Relaxed structures: P4/nmm LaOBr(001) on Fm-3m CaS(100)

5 cells of LaOBr(001) on 5 of CaS(100), with [1-20] along [01-3]; the film is strained by −3.0% and −3.0% in the plane and +5.0% along its normal. The learned potential PET-MAD placed the film on the substrate, for up to three pairs of terminations. DFT then relaxed up to 6 Å on each side of the interface, with the rest of the substrate held and the rest of the film rigid, and the same atoms of each slab alone.

The interface (30 Br, 35 Ca, 30 La, 30 O and 35 S atoms), relaxed in r2SCAN+rVV10:
160
Lattice="4.0193 8.0386 0 -8.0386 4.0193 0 0 0 56" pbc="T T F"
S -2.006 2.008 7.166
Ca -4.016 4.017 7.247
Ca 0.003 4.017 7.247
S -6.026 6.027 7.166
S -2.006 6.027 7.166
S 2.013 6.027 7.166
Ca -4.016 8.036 7.247
Ca 0.003 8.036 7.247
S -2.006 10.046 7.166
Ca -4.016 12.055 7.247
S 0 -0.001 10.041
Ca -2.007 2.009 10.006
S -4.019 4.019 10.041
S 0 4.019 10.041
Ca -6.027 6.028 10.006
Ca -2.007 6.028 10.006
Ca 2.012 6.028 10.006
S -4.019 8.038 10.041
S 0 8.038 10.041
Ca -2.007 10.047 10.006
Ca 0 0 12.864
S -2.01 2.01 12.864
Ca -4.019 4.019 12.864
Ca 0 4.019 12.864
S -6.029 6.029 12.864
S -2.01 6.029 12.864
S 2.01 6.029 12.864
Ca -4.019 8.039 12.864
Ca 0 8.039 12.864
S -2.01 10.048 12.864
S 0 0 15.706
Ca -2.01 2.01 15.706
S -4.019 4.019 15.706
S 0 4.019 15.706
Ca -6.029 6.029 15.706
Ca -2.01 6.029 15.706
Ca 2.01 6.029 15.706
S -4.019 8.039 15.706
S 0 8.039 15.706
Ca -2.01 10.048 15.706
Ca 0 0 18.548
S -2.01 2.01 18.548
Ca -4.019 4.019 18.548
Ca 0 4.019 18.548
S -6.029 6.029 18.548
S -2.01 6.029 18.548
S 2.01 6.029 18.548
Ca -4.019 8.039 18.548
Ca 0 8.039 18.548
S -2.01 10.048 18.548
S -0.004 0.007 21.377
Ca -2.009 2.009 21.399
S -4.015 4.013 21.377
S -0.007 4.015 21.377
Ca -6.023 6.033 21.389
Ca -2.012 6.036 21.39
Ca 2.012 6.022 21.389
S -4.018 8.039 21.371
S 0.005 8.044 21.377
Ca -2.018 10.047 21.39
Ca -4.022 4.013 24.145
Ca 0.006 8.037 24.146
Ca 0.003 0.007 24.15
Ca -0.008 4.023 24.15
S -6.013 6.029 24.218
S -2.008 6.045 24.226
S 2.007 6.012 24.216
Ca -4.019 8.038 24.177
S -2.027 10.053 24.224
S -2.01 2.008 24.297
Br -3.957 7.954 27.52
Br -1.493 4.697 27.599
Br -7.204 5.491 27.608
Br 1.641 7.185 27.617
Br -0.696 10.395 27.608
La -1.94 1.919 29.205
La 1.27 4.33 29.21
La -4.35 5.129 29.21
La -1.131 7.549 29.21
La -3.55 10.767 29.21
O -2.745 6.345 30.444
O -5.553 6.742 30.446
O -2.347 9.153 30.447
O -5.156 9.551 30.448
O -0.327 3.126 30.467
O -3.145 3.534 30.466
O -5.959 3.929 30.459
O 0.069 5.939 30.459
O 3.285 8.345 30.47
O 0.466 8.754 30.469
La -1.538 4.733 31.704
La -7.165 5.537 31.704
La 1.677 7.145 31.704
La -3.95 7.948 31.7
La -0.734 10.361 31.704
Br -1.94 1.92 33.264
Br 1.275 4.331 33.264
Br -4.352 5.135 33.264
Br -1.136 7.547 33.264
Br -3.548 10.762 33.264
Br -1.539 4.734 35.438
Br -7.166 5.538 35.438
Br 1.677 7.145 35.438
Br -3.95 7.949 35.438
Br -0.735 10.361 35.438
La -1.941 1.921 36.99
La 1.274 4.332 36.99
La -4.353 5.136 36.99
La -1.137 7.548 36.99
La -3.549 10.763 36.99
O -0.334 3.127 38.236
O -3.147 3.528 38.237
O -5.961 3.93 38.236
O 0.069 5.94 38.237
O -2.746 6.342 38.236
O -5.559 6.743 38.237
O 3.284 8.351 38.237
O 0.47 8.754 38.236
O -2.343 9.155 38.237
O -5.158 9.557 38.236
La -1.538 4.735 39.483
La -7.165 5.539 39.483
La 1.677 7.147 39.483
La -3.95 7.951 39.483
La -0.735 10.362 39.483
Br -1.94 1.92 41.035
Br 1.275 4.331 41.035
Br -4.352 5.135 41.035
Br -1.136 7.547 41.035
Br -3.548 10.762 41.035
Br -1.539 4.734 43.209
Br -7.166 5.538 43.209
Br 1.677 7.145 43.209
Br -3.95 7.949 43.209
Br -0.735 10.361 43.209
La -1.943 1.922 44.76
La 1.272 4.334 44.76
La -4.355 5.138 44.76
La -1.14 7.55 44.76
La -3.551 10.765 44.76
O -0.33 3.127 46.011
O -3.143 3.527 46.014
O -5.957 3.931 46.011
O 0.073 5.939 46.014
O -2.742 6.343 46.011
O -5.554 6.743 46.014
O 3.288 8.35 46.014
O 0.474 8.754 46.011
O -2.339 9.154 46.014
O -5.153 9.558 46.011
La -1.538 4.732 47.261
La -7.165 5.536 47.261
La 1.677 7.144 47.261
La -3.95 7.947 47.261
La -0.734 10.359 47.261
Br -1.94 1.918 48.896
Br 1.275 4.33 48.896
Br -4.352 5.134 48.896
Br -1.136 7.545 48.896
Br -3.548 10.761 48.896

The strained slab of P4/nmm LaOBr(001) alone (30 Br, 30 La and 30 O atoms), relaxed in r2SCAN+rVV10:
90
Lattice="4.0193 8.0386 0 -8.0386 4.0193 0 0 0 34.56" pbc="T T F"
Br -1.537 4.732 6.617
Br -7.165 5.537 6.617
Br 1.678 7.144 6.617
Br -3.949 7.948 6.617
Br -0.733 10.36 6.616
La -1.94 1.921 8.251
La 1.276 4.332 8.251
La -4.351 5.136 8.251
La -1.136 7.547 8.251
La -3.547 10.762 8.251
O -0.331 3.125 9.498
O -3.145 3.527 9.499
O -5.959 3.929 9.498
O 0.07 5.939 9.499
O -2.743 6.34 9.499
O -5.557 6.742 9.499
O 3.285 8.35 9.499
O 0.472 8.752 9.499
O -2.342 9.154 9.499
O -5.155 9.556 9.499
La -1.539 4.733 10.746
La -7.166 5.537 10.746
La 1.677 7.144 10.746
La -3.95 7.948 10.746
La -0.735 10.36 10.746
Br -1.941 1.918 12.309
Br 1.275 4.33 12.309
Br -4.352 5.134 12.309
Br -1.137 7.545 12.309
Br -3.548 10.761 12.309
Br -1.539 4.732 14.483
Br -7.166 5.536 14.483
Br 1.676 7.144 14.483
Br -3.951 7.948 14.483
Br -0.735 10.359 14.483
La -1.942 1.919 16.036
La 1.274 4.331 16.036
La -4.353 5.134 16.036
La -1.138 7.546 16.036
La -3.55 10.761 16.036
O -0.335 3.125 17.281
O -3.147 3.526 17.283
O -5.962 3.929 17.281
O 0.068 5.938 17.283
O -2.746 6.34 17.281
O -5.559 6.742 17.283
O 3.283 8.349 17.283
O 0.469 8.752 17.281
O -2.344 9.153 17.283
O -5.158 9.556 17.281
La -1.539 4.734 18.528
La -7.166 5.538 18.528
La 1.676 7.145 18.528
La -3.951 7.949 18.528
La -0.735 10.361 18.528
Br -1.941 1.918 20.081
Br 1.275 4.33 20.081
Br -4.352 5.134 20.081
Br -1.137 7.545 20.081
Br -3.548 10.761 20.081
Br -1.539 4.732 22.254
Br -7.166 5.536 22.254
Br 1.676 7.144 22.254
Br -3.951 7.948 22.254
Br -0.735 10.359 22.254
La -1.944 1.921 23.805
La 1.272 4.332 23.805
La -4.355 5.136 23.805
La -1.14 7.548 23.805
La -3.552 10.763 23.805
O -0.331 3.126 25.057
O -3.143 3.526 25.059
O -5.958 3.93 25.057
O 0.072 5.937 25.059
O -2.742 6.341 25.057
O -5.555 6.741 25.059
O 3.288 8.349 25.059
O 0.473 8.753 25.057
O -2.339 9.153 25.059
O -5.154 9.557 25.057
La -1.538 4.73 26.306
La -7.165 5.534 26.306
La 1.677 7.142 26.306
La -3.95 7.946 26.306
La -0.735 10.357 26.306
Br -1.941 1.917 27.942
Br 1.275 4.328 27.942
Br -4.352 5.132 27.942
Br -1.137 7.544 27.942
Br -3.548 10.759 27.942
